Relaxed structures: P63/mmc Cr2AlC(0001) on Pm-3m NiAl(110)

10 cells of Cr2AlC(0001) on 6 of NiAl(110), with [1-100] along [1-11]; the film is strained by +1.2% and −0.9% in the plane and −0.3% along its normal. The learned potential PET-MAD placed the film on the substrate, for up to three pairs of terminations. DFT then relaxed up to 6 Å on each side of the interface, with the rest of the substrate held and the rest of the film rigid, and the same atoms of each slab alone.

The interface (56 Al, 20 C, 40 Cr and 36 Ni atoms), relaxed in r2SCAN+rVV10:
152
Lattice="2.8572 4.0408 0 -11.429 8.0815 0 0 0 36" pbc="T T F"
Al -4.286 4.044 6.542
Al -1.429 4.044 6.542
Al 1.428 4.044 6.542
Al -10.001 8.085 6.542
Al -7.144 8.085 6.542
Al -4.286 8.085 6.542
Ni -2.857 2.023 6.68
Ni 0 2.023 6.68
Ni -8.572 6.063 6.68
Ni -5.714 6.063 6.68
Ni -2.857 6.063 6.68
Ni -8.572 10.104 6.68
Al -1.429 2.02 8.603
Al 1.428 2.02 8.603
Al -7.144 6.061 8.603
Al -4.287 6.061 8.603
Al -1.429 6.061 8.603
Al -7.144 10.102 8.603
Ni -2.858 4.04 8.657
Ni -0.001 4.04 8.657
Ni 2.856 4.04 8.657
Ni -8.573 8.081 8.657
Ni -5.715 8.081 8.657
Ni -2.858 8.081 8.657
Ni -2.857 2.02 10.626
Ni 0 2.02 10.626
Al -4.286 4.041 10.634
Al -1.429 4.041 10.634
Al 1.428 4.041 10.634
Ni -8.572 6.061 10.626
Ni -5.714 6.061 10.626
Ni -2.857 6.061 10.626
Al -10.001 8.082 10.634
Al -7.144 8.082 10.634
Al -4.286 8.082 10.634
Ni -8.572 10.102 10.626
Al -1.422 2.024 12.649
Ni -2.854 4.034 12.644
Ni -5.704 4.058 12.64
Al -4.279 6.072 12.641
Al -1.414 6.063 12.637
Al -9.995 10.107 12.647
Ni -8.568 12.117 12.643
Ni 0.012 4.054 12.656
Al -7.141 6.073 12.67
Ni -8.561 8.088 12.656
Ni -5.709 8.082 12.677
Al -7.13 10.097 12.662
Ni -2.82 6.065 14.615
Al -9.996 8.076 14.633
Ni -2.854 2.021 14.69
Ni 0.004 2.045 14.657
Al -1.421 4.041 14.668
Al -4.276 4.057 14.668
Al 1.456 4.061 14.69
Ni -5.662 6.113 14.69
Al -7.139 8.076 14.714
Al -4.242 8.128 14.659
Ni -8.571 10.086 14.677
Ni -5.718 10.101 14.739
Ni -2.843 3.935 16.65
Al -4.087 6.096 16.649
Al -1.383 1.968 16.727
Al 1.352 2.158 16.652
Ni -0.044 4.14 16.678
Ni -5.696 4.261 16.669
Al -1.474 6.089 16.7
Al -7.089 6.274 16.742
Ni -11.272 8.009 16.688
Ni -8.802 8.048 16.732
Ni -5.471 8.098 16.724
Al -7.192 9.853 16.73
Cr 2.131 4.348 18.837
Cr -2.671 4.797 18.849
Cr -2.393 7.52 18.841
Cr -0.385 3.121 18.86
Cr -0.1 5.961 18.855
Cr -5.06 6.392 18.869
Cr -7.236 7.991 18.861
Cr -4.707 9.157 18.898
Cr -9.485 9.519 18.89
Cr -6.943 10.894 18.914
C 0.276 1.635 19.875
C -2.012 3.275 19.881
C 0.552 4.479 19.919
C -4.311 4.878 19.852
C -1.722 6.095 19.939
C -4.013 7.688 19.897
C -6.306 9.35 19.919
C -8.595 10.946 19.887
C -6.62 6.49 19.952
C -8.833 8.116 19.99
Cr -1.348 1.787 20.978
Cr 1.224 2.99 20.967
Cr -3.625 3.416 20.961
Cr -1.061 4.605 20.969
Cr -5.913 4.993 20.967
Cr -3.369 6.221 20.971
Cr -8.204 6.628 21.015
Cr -5.637 7.841 20.998
Cr -10.512 8.262 20.988
Cr -7.908 9.481 21.003
Al -0.4 3.119 23.061
Al 2.162 4.332 23.061
Al -2.689 4.733 23.062
Al -0.116 5.953 23.057
Al -4.974 6.343 23.062
Al -2.399 7.557 23.058
Al -7.255 7.974 23.074
Al -4.678 9.172 23.071
Al -9.549 9.591 23.066
Al -6.976 10.805 23.078
Cr -1.346 1.783 25.139
Cr 1.226 2.996 25.139
Cr -3.632 3.4 25.139
Cr -1.06 4.612 25.139
Cr -5.918 5.016 25.139
Cr -3.346 6.228 25.139
Cr -8.203 6.632 25.139
Cr -5.632 7.845 25.139
Cr -10.489 8.248 25.139
Cr -7.918 9.461 25.139
C 0.274 1.654 26.219
C -2.011 3.27 26.219
C 0.56 4.482 26.219
C -4.297 4.886 26.219
C -1.726 6.098 26.219
C -6.583 6.503 26.219
C -4.011 7.715 26.219
C -8.869 8.119 26.219
C -6.297 9.331 26.219
C -8.583 10.947 26.219
Cr -0.39 3.138 27.275
Cr 2.181 4.35 27.275
Cr -2.676 4.754 27.275
Cr -0.105 5.966 27.275
Cr -4.962 6.37 27.275
Cr -2.39 7.582 27.275
Cr -7.248 7.986 27.275
Cr -4.676 9.199 27.275
Cr -9.534 9.603 27.275
Cr -6.962 10.815 27.275
Al -1.338 1.792 29.446
Al 1.233 3.004 29.446
Al -3.624 3.408 29.446
Al -1.052 4.62 29.446
Al -5.91 5.024 29.446
Al -3.338 6.236 29.446
Al -8.196 6.64 29.446
Al -5.624 7.853 29.446
Al -10.481 8.257 29.446
Al -7.91 9.469 29.446

The strained slab of P63/mmc Cr2AlC(0001) alone (20 Al, 20 C and 40 Cr atoms), relaxed in r2SCAN+rVV10:
80
Lattice="2.8572 4.0408 0 -11.429 8.0815 0 0 0 24" pbc="T T F"
Cr -0.355 3.139 6.753
Cr 2.216 4.351 6.753
Cr -2.641 4.755 6.753
Cr -0.069 5.967 6.753
Cr -4.927 6.371 6.753
Cr -2.355 7.584 6.753
Cr -7.213 7.988 6.753
Cr -4.641 9.2 6.753
Cr -9.498 9.604 6.753
Cr -6.927 10.816 6.753
C 0.31 1.656 7.756
C -1.975 3.272 7.756
C 0.596 4.484 7.756
C -4.261 4.888 7.756
C -1.69 6.101 7.756
C -6.547 6.505 7.756
C -3.975 7.717 7.756
C -8.833 8.121 7.756
C -6.261 9.333 7.756
C -8.547 10.95 7.756
Cr -1.307 1.793 8.844
Cr 1.264 3.005 8.844
Cr -3.593 3.409 8.844
Cr -1.022 4.621 8.844
Cr -5.879 5.025 8.844
Cr -3.307 6.237 8.844
Cr -8.165 6.641 8.844
Cr -5.593 7.854 8.844
Cr -10.45 8.258 8.844
Cr -7.879 9.47 8.844
Al -0.365 3.125 10.923
Al 2.207 4.338 10.923
Al -2.651 4.742 10.923
Al -0.079 5.954 10.923
Al -4.936 6.358 10.923
Al -2.365 7.57 10.923
Al -7.222 7.974 10.923
Al -4.651 9.186 10.923
Al -9.508 9.59 10.923
Al -6.937 10.803 10.923
Cr -1.31 1.789 12.996
Cr 1.262 3.001 12.996
Cr -3.595 3.405 12.996
Cr -1.024 4.617 12.996
Cr -5.881 5.021 12.996
Cr -3.31 6.234 12.996
Cr -8.167 6.638 12.996
Cr -5.595 7.85 12.996
Cr -10.453 8.254 12.996
Cr -7.881 9.466 12.996
C 0.311 1.659 14.076
C -1.975 3.275 14.076
C 0.596 4.488 14.076
C -4.261 4.892 14.076
C -1.689 6.104 14.076
C -6.547 6.508 14.076
C -3.975 7.72 14.076
C -8.832 8.124 14.076
C -6.261 9.336 14.076
C -8.547 10.953 14.076
Cr -0.354 3.143 15.132
Cr 2.217 4.355 15.132
Cr -2.64 4.759 15.132
Cr -0.068 5.971 15.132
Cr -4.926 6.376 15.132
Cr -2.354 7.588 15.132
Cr -7.211 7.992 15.132
Cr -4.64 9.204 15.132
Cr -9.497 9.608 15.132
Cr -6.926 10.82 15.132
Al -1.302 1.797 17.303
Al 1.27 3.009 17.303
Al -3.588 3.413 17.303
Al -1.016 4.626 17.303
Al -5.873 5.03 17.303
Al -3.302 6.242 17.303
Al -8.159 6.646 17.303
Al -5.588 7.858 17.303
Al -10.445 8.262 17.303
Al -7.873 9.475 17.303

The interface (56 Al, 20 C, 40 Cr and 36 Ni atoms), relaxed in r2SCAN+rVV10:
152
Lattice="2.8572 4.0408 0 -11.429 8.0815 0 0 0 36" pbc="T T F"
Al -4.286 4.044 6.564
Al -1.429 4.044 6.564
Al 1.428 4.044 6.564
Al -10.001 8.085 6.564
Al -7.144 8.085 6.564
Al -4.286 8.085 6.564
Ni -2.857 2.023 6.702
Ni 0 2.023 6.702
Ni -8.572 6.063 6.702
Ni -5.714 6.063 6.702
Ni -2.857 6.063 6.702
Ni -8.572 10.104 6.702
Al -1.429 2.02 8.624
Al 1.428 2.02 8.624
Al -7.144 6.061 8.624
Al -4.287 6.061 8.624
Al -1.429 6.061 8.624
Al -7.144 10.102 8.624
Ni -2.858 4.04 8.679
Ni -0.001 4.04 8.679
Ni 2.856 4.04 8.679
Ni -8.573 8.081 8.679
Ni -5.715 8.081 8.679
Ni -2.858 8.081 8.679
Ni -2.857 2.02 10.647
Ni 0 2.02 10.647
Ni -8.572 6.061 10.647
Ni -5.714 6.061 10.647
Ni -2.857 6.061 10.647
Ni -8.572 10.102 10.647
Al -4.286 4.041 10.656
Al -1.429 4.041 10.656
Al 1.428 4.041 10.656
Al -10.001 8.082 10.656
Al -7.144 8.082 10.656
Al -4.286 8.082 10.656
Al -7.155 6.049 12.648
Al -1.414 2.021 12.666
Ni -5.71 4.037 12.692
Ni -2.862 4.021 12.682
Ni 0.007 4.048 12.672
Al -4.271 6.05 12.666
Al -1.445 6.053 12.675
Ni -11.42 8.09 12.676
Ni -8.581 8.07 12.679
Ni -5.72 8.065 12.666
Al -9.994 10.107 12.668
Al -7.149 10.094 12.657
Ni 0.003 6.046 14.642
Ni -5.732 6.081 14.605
Ni 0.037 2.03 14.701
Al -4.314 4.017 14.737
Al -1.427 4.036 14.69
Al 1.47 4.045 14.698
Ni -2.874 6.027 14.749
Al -9.986 8.083 14.731
Al -7.184 8.064 14.702
Al -4.275 8.052 14.7
Ni -8.554 10.109 14.666
Ni -5.733 10.052 14.652
Al -1.472 2.063 16.621
Al -7.115 5.966 16.579
Al -7.103 10.195 16.631
Ni 0.042 3.994 16.672
Al -4.419 5.968 16.65
Al -1.325 6.068 16.675
Ni -5.749 8.066 16.67
Al -9.97 10.023 16.663
Ni -2.808 4.124 16.772
Ni 2.769 4.084 16.942
Ni -2.994 7.893 16.972
Ni -8.348 8.056 17.057
Al -4.911 7.731 18.916
Al -9.865 8.107 18.937
Al -0.589 1.613 19.03
Al 1.931 2.972 19.034
Al -2.939 3.237 18.998
Al -0.402 4.467 18.97
Al -5.271 4.895 19.034
Al -2.727 6.076 18.965
Al -7.277 9.223 19.049
Al -7.621 6.55 19.056
Cr 0.976 1.532 21.038
Cr -1.325 3.132 21.027
Cr -3.618 4.753 21.027
Cr -1.056 5.966 21.014
Cr -5.911 6.382 21.025
Cr -3.333 7.584 21.04
Cr -5.616 9.19 21.033
Cr -7.888 10.817 21.043
Cr 1.242 4.358 21.053
Cr -8.201 7.989 21.075
C 0.01 0.183 22.102
C -2.286 1.796 22.091
C 0.292 3.009 22.099
C -4.57 3.407 22.09
C -1.998 4.618 22.086
C -6.852 5.027 22.094
C -4.286 6.237 22.092
C -9.139 6.634 22.114
C -6.569 7.852 22.107
C -8.849 9.48 22.116
Cr -0.66 1.666 23.165
Cr 1.912 2.877 23.17
Cr -2.951 3.273 23.154
Cr -0.384 4.491 23.16
Cr -5.232 4.892 23.159
Cr -2.662 6.101 23.159
Cr -7.517 6.501 23.17
Cr -4.946 7.717 23.164
Cr -9.808 8.128 23.176
Cr -7.229 9.336 23.176
Al 0.965 1.535 25.24
Al -1.321 3.151 25.24
Al 1.25 4.363 25.24
Al -3.607 4.767 25.24
Al -1.035 5.979 25.24
Al -5.893 6.383 25.24
Al -3.321 7.596 25.24
Al -8.178 8 25.24
Al -5.607 9.212 25.24
Al -7.893 10.828 25.24
Cr -0.656 1.667 27.34
Cr 1.915 2.879 27.34
Cr -2.942 3.283 27.34
Cr -0.37 4.495 27.34
Cr -5.228 4.899 27.34
Cr -2.656 6.112 27.34
Cr -7.514 6.516 27.34
Cr -4.942 7.728 27.34
Cr -9.799 8.132 27.34
Cr -7.228 9.344 27.34
C 0.006 0.181 28.432
C -2.28 1.797 28.432
C 0.292 3.01 28.432
C -4.565 3.414 28.432
C -1.994 4.626 28.432
C -6.851 5.03 28.432
C -4.28 6.242 28.432
C -9.137 6.646 28.432
C -6.565 7.858 28.432
C -8.851 9.475 28.432
Cr 0.957 1.523 29.441
Cr -1.329 3.139 29.441
Cr 1.242 4.351 29.441
Cr -3.615 4.755 29.441
Cr -1.043 5.968 29.441
Cr -5.901 6.372 29.441
Cr -3.329 7.584 29.441
Cr -8.187 7.988 29.441
Cr -5.615 9.2 29.441
Cr -7.901 10.816 29.441

The strained slab of P63/mmc Cr2AlC(0001) alone (20 Al, 20 C and 40 Cr atoms), relaxed in r2SCAN+rVV10:
80
Lattice="2.8572 4.0408 0 -11.429 8.0815 0 0 0 24" pbc="T T F"
Al -0.662 1.641 6.821
Al 1.907 2.856 6.821
Al -2.948 3.258 6.821
Al -0.379 4.472 6.821
Al -5.233 4.874 6.821
Al -2.665 6.088 6.821
Al -7.519 6.49 6.821
Al -4.951 7.705 6.821
Al -9.805 8.107 6.821
Al -7.236 9.321 6.821
Cr 0.957 1.51 8.894
Cr -1.329 3.126 8.894
Cr 1.242 4.339 8.894
Cr -3.615 4.742 8.895
Cr -1.044 5.955 8.895
Cr -5.901 6.359 8.895
Cr -3.329 7.571 8.895
Cr -8.186 7.975 8.894
Cr -5.615 9.188 8.894
Cr -7.901 10.804 8.894
C 0.005 0.164 9.963
C -2.281 1.781 9.963
C 0.291 2.993 9.963
C -4.567 3.397 9.963
C -1.995 4.609 9.963
C -6.852 5.013 9.963
C -4.281 6.225 9.963
C -9.138 6.63 9.963
C -6.566 7.842 9.963
C -8.852 9.458 9.963
Cr -0.661 1.646 11.029
Cr 1.91 2.858 11.029
Cr -2.947 3.263 11.029
Cr -0.375 4.475 11.029
Cr -5.233 4.879 11.029
Cr -2.661 6.091 11.029
Cr -7.519 6.495 11.029
Cr -4.947 7.707 11.029
Cr -9.805 8.112 11.029
Cr -7.233 9.324 11.029
Al 0.964 1.521 13.105
Al -1.322 3.137 13.105
Al 1.25 4.349 13.105
Al -3.607 4.753 13.105
Al -1.036 5.965 13.105
Al -5.893 6.37 13.105
Al -3.322 7.582 13.105
Al -8.179 7.986 13.105
Al -5.607 9.198 13.105
Al -7.893 10.814 13.105
Cr -0.657 1.653 15.204
Cr 1.915 2.865 15.204
Cr -2.942 3.269 15.204
Cr -0.371 4.481 15.204
Cr -5.228 4.885 15.204
Cr -2.657 6.098 15.204
Cr -7.514 6.502 15.204
Cr -4.943 7.714 15.204
Cr -9.8 8.118 15.204
Cr -7.228 9.33 15.204
C 0.006 0.167 16.297
C -2.28 1.783 16.297
C 0.291 2.995 16.297
C -4.566 3.4 16.297
C -1.994 4.612 16.297
C -6.852 5.016 16.297
C -4.28 6.228 16.297
C -9.137 6.632 16.297
C -6.566 7.844 16.297
C -8.852 9.461 16.297
Cr 0.956 1.509 17.306
Cr -1.33 3.125 17.306
Cr 1.242 4.337 17.306
Cr -3.615 4.741 17.306
Cr -1.044 5.954 17.306
Cr -5.901 6.358 17.306
Cr -3.33 7.57 17.306
Cr -8.187 7.974 17.306
Cr -5.615 9.186 17.306
Cr -7.901 10.802 17.306
